Relaxed surfaces of Co2MnSn (Fm-3m)

Miller indices refer to the conventional cell with roughly a = 6.0 Å. A slab's termination, or an adsorbate's site, needn't be the most stable one. Unless it was free, the lattice is the bulk crystal's, which may come from another functional.

A (110) slab with H added as an adsorbate (Co16HMn8Sn8, net moment 42.6 μB), relaxed in RPBE with the first 16 atoms held:
33
Lattice="4.2727 6.0424 0 -4.2727 6.0424 0 0 0 20.689" pbc="T T F"
Sn 0 3.021 5.684
Sn 0 9.064 5.684
Mn 0 0 5.948
Mn 0 6.042 5.948
Co -2.136 4.514 5.994
Co 2.136 4.514 5.994
Co -2.136 7.571 5.994
Co 2.136 7.571 5.994
Co 0 1.545 7.976
Mn -2.136 3.021 8.03
Mn 2.136 3.021 8.03
Co 0 4.498 7.976
Co 0 7.587 7.976
Co 0 10.54 7.976
Sn -2.136 6.042 8.073
Sn 2.136 6.042 8.073
Sn 0 3.021 10.098
Sn 0 9.064 10.125
Mn 0 0.005 10.155
Co -2.136 4.562 10.21
Co 2.136 4.562 10.21
Mn 0 6.037 10.156
Co -2.136 7.523 10.21
Co 2.136 7.523 10.21
Co 0 1.512 12.208
Co 0 4.529 12.209
Co 0 7.502 12.176
Co 0 10.625 12.176
Mn -2.119 9.063 12.268
Mn 2.119 9.063 12.268
Sn -2.136 6.042 12.508
Sn 2.136 6.042 12.508
H 0 3.02 13.052

A (110) slab with H added as an adsorbate (Co16HMn8Sn8, net moment 42.6 μB), relaxed in RPBE with the first 16 atoms held:
33
Lattice="4.2727 6.0424 0 -4.2727 6.0424 0 0 0 20.689" pbc="T T F"
Sn 0 3.021 5.684
Sn 0 9.064 5.684
Mn 0 0 5.948
Mn 0 6.042 5.948
Co -2.136 4.514 5.994
Co 2.136 4.514 5.994
Co -2.136 7.571 5.994
Co 2.136 7.571 5.994
Co 0 1.545 7.976
Mn -2.136 3.021 8.03
Mn 2.136 3.021 8.03
Co 0 4.498 7.976
Co 0 7.587 7.976
Co 0 10.54 7.976
Sn -2.136 6.042 8.073
Sn 2.136 6.042 8.073
Sn 0.005 3.021 10.098
Sn 0.005 9.064 10.125
Mn 0.001 0.009 10.16
Co -2.135 4.562 10.21
Co 2.14 4.564 10.212
Mn 0.001 6.033 10.16
Co -2.133 7.521 10.212
Co 2.138 7.523 10.21
Co -0.002 1.53 12.213
Co -0.002 4.512 12.213
Co 0.001 7.503 12.179
Co 0.001 10.624 12.179
Mn -2.097 9.064 12.257
Mn 2.117 9.064 12.263
Sn -2.137 6.041 12.509
Sn 2.135 6.044 12.509
H -0.301 3.021 13.054
